Relaxed structures: Pnma LaLuO3(001) on F-43m ScNiSb(110)

1 cell of LaLuO3(001) on 2 of ScNiSb(110), with [100] along [001]; the film is strained by +3.4% and +1.8% in the plane and −2.1% along its normal. The learned potential PET-MAD placed the film on the substrate, for up to three pairs of terminations. DFT then relaxed up to 6 Å on each side of the interface, with the rest of the substrate held and the rest of the film rigid, and the same atoms of each slab alone.

The interface (14 La, 14 Lu, 22 Ni, 42 O, 22 Sb and 22 Sc atoms), relaxed in r2SCAN+rVV10:
136
Lattice="0 6.0657 0 -8.5783 0 0 0 0 56" pbc="T T F"
Sb -4.289 3.015 6.899
Sb 0 3.015 6.899
Sc -4.288 6.031 7.102
Sc 0.001 6.031 7.102
Ni -6.434 4.454 7.202
Ni -2.145 4.454 7.202
Sb -6.434 0.01 9.181
Sb -2.145 0.01 9.181
Ni -4.289 1.508 9.197
Ni 0 1.508 9.197
Sc -6.431 3.027 9.152
Sc -2.142 3.027 9.152
Sc -8.576 0.001 11.317
Sc -4.287 0.001 11.317
Sb -4.29 3.034 11.315
Sb -0.001 3.034 11.315
Ni -6.434 4.547 11.317
Ni -2.145 4.547 11.317
Sb -6.434 0 13.443
Sb -2.145 0 13.443
Ni -4.289 1.516 13.443
Ni 0 1.516 13.443
Sc -6.434 3.033 13.443
Sc -2.145 3.033 13.443
Sc -4.289 0 15.587
Sc 0 0 15.587
Sb -4.289 3.033 15.587
Sb 0 3.033 15.587
Ni -6.434 4.549 15.587
Ni -2.145 4.549 15.587
Sb -6.434 0 17.732
Sb -2.145 0 17.732
Ni -4.289 1.516 17.732
Ni 0 1.516 17.732
Sc -6.434 3.033 17.732
Sc -2.145 3.033 17.732
Sc -4.289 0 19.876
Sc 0 0 19.876
Sb -4.289 3.033 19.876
Sb 0 3.033 19.876
Ni -6.434 4.549 19.876
Ni -2.145 4.549 19.876
Sb -6.434 0 22.021
Sb -2.145 0 22.021
Ni -4.289 1.516 22.021
Ni 0 1.516 22.021
Sc -6.434 3.033 22.021
Sc -2.145 3.033 22.021
Ni -2.144 4.553 24.145
Sb -8.575 3.032 24.154
Sb -4.292 3.032 24.154
Ni -6.433 4.552 24.161
Sc -8.573 6.059 24.17
Sc -4.294 6.059 24.17
Sb -6.433 0.026 26.334
Sb -2.144 0.019 26.288
Ni -8.573 1.49 26.264
Ni -4.294 1.49 26.264
Sc -6.433 3.016 26.295
Sc -2.144 3.011 26.275
Ni -2.144 4.389 28.182
Ni -6.433 4.451 28.286
Sb -8.565 2.968 28.495
Sb -4.301 2.968 28.496
Sc -4.231 5.96 28.48
Sc -0.057 5.96 28.48
O -4.001 5.896 30.421
O -0.287 5.897 30.419
La -6.433 4.966 31.197
La -2.144 4.525 31.305
O -6.432 1.268 31.401
Lu -8.56 1.706 31.468
Lu -4.304 1.704 31.471
O -2.143 2.139 31.88
O -8.101 3.68 32.338
O -4.77 3.675 32.34
O -8.359 0.764 33.33
O -4.503 0.761 33.335
O -2.146 5.045 33.509
La -6.431 2.044 34.05
Lu -8.576 4.817 34.182
Lu -4.292 4.811 34.187
La -2.142 1.442 34.305
O -6.436 4.546 34.752
O -3.734 3.026 35.326
O -0.552 3.041 35.336
O -3.725 5.986 35.916
O -0.585 6.024 35.89
O -6.432 1.453 36.36
La -2.144 4.462 36.895
Lu -8.577 1.75 37.016
Lu -4.287 1.75 37.018
La -6.437 5.104 37.139
O -2.147 2.042 37.674
O -8 3.546 38.145
O -4.856 3.577 38.121
O -7.998 0.51 38.715
O -4.855 0.545 38.742
O -2.147 5.072 39.188
La -6.434 2.072 39.724
Lu -4.289 4.784 39.845
Lu -0.001 4.784 39.846
La -2.141 1.43 39.966
O -6.434 4.486 40.503
O -3.725 2.954 40.946
O -0.581 2.989 40.972
O -0.585 6.024 41.547
O -3.725 5.986 41.573
O -6.432 1.453 42.017
La -2.144 4.462 42.552
Lu -8.577 1.75 42.673
Lu -4.287 1.75 42.675
La -6.437 5.104 42.796
O -2.147 2.042 43.331
O -8 3.546 43.802
O -4.856 3.577 43.778
O -7.973 0.468 44.355
O -4.901 0.483 44.366
O -2.144 5.04 44.872
La -6.438 2.09 45.353
Lu -4.28 4.79 45.528
Lu -0.013 4.785 45.534
La -2.148 1.391 45.686
O -6.434 4.495 46.204
O -4.04 2.757 46.356
O -0.257 2.755 46.361
O -3.679 6.024 47.27
O -0.608 6.022 47.274
O -6.435 1.368 48.04
Lu -4.291 1.945 48.235
Lu -0.004 1.944 48.24
La -6.438 4.953 48.44
O -2.147 2.231 48.5
La -2.148 4.58 48.524
O -8.38 3.898 49.107
O -4.489 3.901 49.103

The strained slab of Pnma LaLuO3(001) alone (14 La, 14 Lu and 42 O atoms), relaxed in r2SCAN+rVV10:
70
Lattice="0 6.0657 0 -8.5783 0 0 0 0 32" pbc="T T F"
O -4.083 5.718 6.768
O -0.206 5.719 6.763
O -6.432 1.342 7.333
La -2.143 4.654 7.428
La -6.434 5.04 7.42
Lu -8.563 1.592 7.629
Lu -4.302 1.59 7.635
O -2.144 2.115 7.871
O -8.011 3.559 8.592
O -4.861 3.557 8.594
O -8.287 0.728 9.462
O -4.573 0.729 9.472
O -2.146 5.087 9.675
La -6.434 2.128 10.189
Lu -8.577 4.804 10.332
Lu -4.292 4.799 10.336
La -2.142 1.447 10.478
O -6.436 4.556 10.945
O -3.707 3.025 11.476
O -0.577 3.039 11.484
O -0.585 6.045 12.045
O -3.725 6.007 12.071
O -6.432 1.473 12.514
La -2.144 4.483 13.05
Lu -8.576 1.77 13.17
Lu -4.287 1.77 13.173
La -6.437 5.125 13.293
O -2.147 2.062 13.828
O -8 3.566 14.299
O -4.856 3.598 14.276
O -7.997 0.531 14.87
O -4.855 0.566 14.897
O -2.147 5.093 15.342
La -6.434 2.092 15.879
Lu -4.289 4.804 15.999
Lu -0.001 4.805 16.001
La -2.141 1.45 16.121
O -6.433 4.506 16.658
O -3.725 2.974 17.101
O -0.58 3.01 17.127
O -3.725 6.007 17.728
O -0.585 6.045 17.701
O -6.432 1.473 18.171
La -2.144 4.483 18.707
Lu -8.576 1.77 18.827
Lu -4.287 1.77 18.829
La -6.437 5.125 18.95
O -2.147 2.062 19.485
O -4.856 3.598 19.932
O -8 3.566 19.956
O -7.973 0.488 20.51
O -4.901 0.503 20.521
O -2.144 5.06 21.027
La -6.438 2.11 21.508
Lu -4.28 4.81 21.683
Lu -0.013 4.806 21.689
La -2.148 1.411 21.841
O -6.434 4.516 22.359
O -4.039 2.777 22.511
O -0.257 2.775 22.515
O -3.679 6.044 23.424
O -0.608 6.042 23.428
O -6.435 1.389 24.195
Lu -4.291 1.965 24.389
Lu -0.004 1.964 24.394
La -6.438 4.973 24.595
O -2.147 2.252 24.654
La -2.148 4.6 24.679
O -8.38 3.919 25.262
O -4.489 3.922 25.258
